Relaxed crystal structures

AuIrSe4 (P2/m), relaxed in r2SCAN:
{"group": "P2/m", "cell": {"a": 4.908, "b": 3.737, "c": 7.24, "beta": 91.61}, "sites": [["Au", "1a", 0, 0, 0], ["Ir", "1f", 0, 0.5, 0.5], ["Se", "2m", 0.2975, 0, 0.3967], ["Se", "2n", 0.208, 0.5, 0.8182]]}

KIrSe2 (P-3m1), relaxed in r2SCAN:
{"group": "P-3m1", "cell": {"a": 3.858, "c": 7.195}, "sites": [["K", "1a", 0, 0, 0], ["Ir", "1b", 0, 0, 0.5], ["Se", "2d", "1/3", "2/3", 0.3323]]}

KIrSe2 (R-3m), relaxed in r2SCAN:
{"group": "R-3m", "cell": {"a": 3.876, "c": 21.104}, "sites": [["Ir", "3a", 0, 0, 0], ["K", "3b", 0, 0, 0.5], ["Se", "6c", 0, 0, 0.2769]]}
